Relaxed structures from a DFT study of PH3 adsorbed on bare bixbyite In2O3(111)

They can include metastable forms and reference structures, such as a clean host or a free molecule. Learned potentials proposed many of the starting structures, and made any amorphous part.

A slab (H3In48O72P), relaxed in r2SCAN+rVV10 with the first 40 atoms held:
124
Lattice="14.3236 0 0 -7.1618 12.4046 0 0 0 25" pbc="T T F"
O -0.072 6.263 5
O 1.769 9.211 5
O -1.705 9.331 5
O 3.417 6.011 5.369
O -3.668 6.436 5.37
O 0.243 12.359 5.369
O 10.505 0.03 5.508
O 8.788 2.981 5.468
O 1.933 3.287 5.507
O 5.347 3.3 5.468
O 7.343 6.12 5.468
O 9.039 9.083 5.508
In -0.003 8.268 5.784
In 6.966 1.944 5.857
In 9.152 5.06 5.857
In 5.36 5.396 5.857
In -1.804 5.543 5.966
In 3.259 8.071 5.965
In -1.462 11.191 5.966
In 10.611 2.016 6.104
In 3.6 2.203 6.105
In 1.517 5.307 6.093
In 7.268 8.181 6.105
In -3.327 8.433 6.094
In 1.802 11.065 6.093
In 0.326 2.225 6.333
In -5.4 11.005 6.333
In 5.066 11.575 6.333
O 1.904 0.682 6.372
O 12.775 1.308 6.37
O 6.798 10.41 6.373
O 5.116 0.781 6.595
O 11.085 4.04 6.595
O 5.277 7.579 6.595
O -0.346 4.232 6.854
O 3.665 9.989 6.854
O -3.326 10.585 6.854
O 1.596 7.308 7.069
O -1.633 7.364 7.07
O 0.03 10.133 7.069
O 7.233 2.196 7.965
O 5.448 5.045 7.969
O 8.798 5.137 7.96
O 10.507 1.819 8.232
O 3.479 2.375 8.246
O 7.489 8.198 8.245
O 1.927 4.867 8.389
O -3.915 8.305 8.412
O 1.976 11.638 8.389
O 0.312 1.986 8.49
O -5.586 11.134 8.486
O 5.292 11.679 8.484
In 5.382 1.297 8.73
In 10.528 3.986 8.748
In 2.054 0.826 8.766
In 12.562 1.386 8.758
In 5.593 7.124 8.757
In 6.85 10.211 8.787
In 7.154 4.125 8.983
In -0.009 4.151 8.974
In -3.584 10.327 8.976
In 3.576 10.336 8.984
In 1.746 6.918 9.113
In -2.043 7.436 9.121
In 0.291 10.455 9.119
In 8.721 1.143 9.2
In 3.795 4.282 9.192
In 8.969 6.936 9.153
O -0.3 6.294 9.525
O 1.866 9.001 9.52
O -1.932 3.409 9.582
O 5.213 9.049 9.626
O -1.609 9.549 9.557
O -3.225 12.367 9.553
O 6.827 0.06 9.745
O 10.87 5.87 9.712
O 3.799 6.466 9.738
O 5.513 3.095 10.01
O 8.871 3.223 10.01
O 7.082 6.059 10.001
O 12.638 0.998 10.823
O 1.68 0.841 10.88
O 7.215 10.555 10.893
O 0.321 4.009 11.118
O 3.506 10.682 11.128
O 9.207 7.413 11.288
O -3.934 10.227 11.267
O 9.059 0.704 11.36
O 3.248 4.203 11.355
O 1.56 6.952 11.65
O -1.94 7.582 11.635
In -0.318 6.055 11.658
In 2.089 9.093 11.658
In -1.748 9.653 11.694
O 0.36 10.264 11.652
In -3.654 12.366 11.695
In -1.55 2.98 11.848
In 10.736 6.025 11.846
In 8.615 9.321 11.839
In 7.095 0.074 11.874
In 14.222 0.058 11.857
In 3.696 6.249 11.868
In 5.348 9.595 11.864
In 11.035 0.192 12.01
In 1.8 2.737 11.95
In 8.965 2.87 12.11
In 5.186 3.213 12.109
In 7.345 6.268 12.096
O 6.979 2.136 12.522
O -1.913 4.971 12.489
O 8.986 4.963 12.526
O 5.516 5.287 12.533
O 3.833 8.242 12.481
O -1.867 11.6 12.492
O 10.917 2.244 12.637
O 6.951 8.314 12.604
O 3.639 1.838 12.659
O 0.098 1.908 12.937
O 5.469 11.486 12.918
O -5.561 11.659 13.354
P -5.833 12.357 14.686
H 1.98 1.182 14.835
H -0.028 0.153 14.964
H -5.346 11.573 15.749
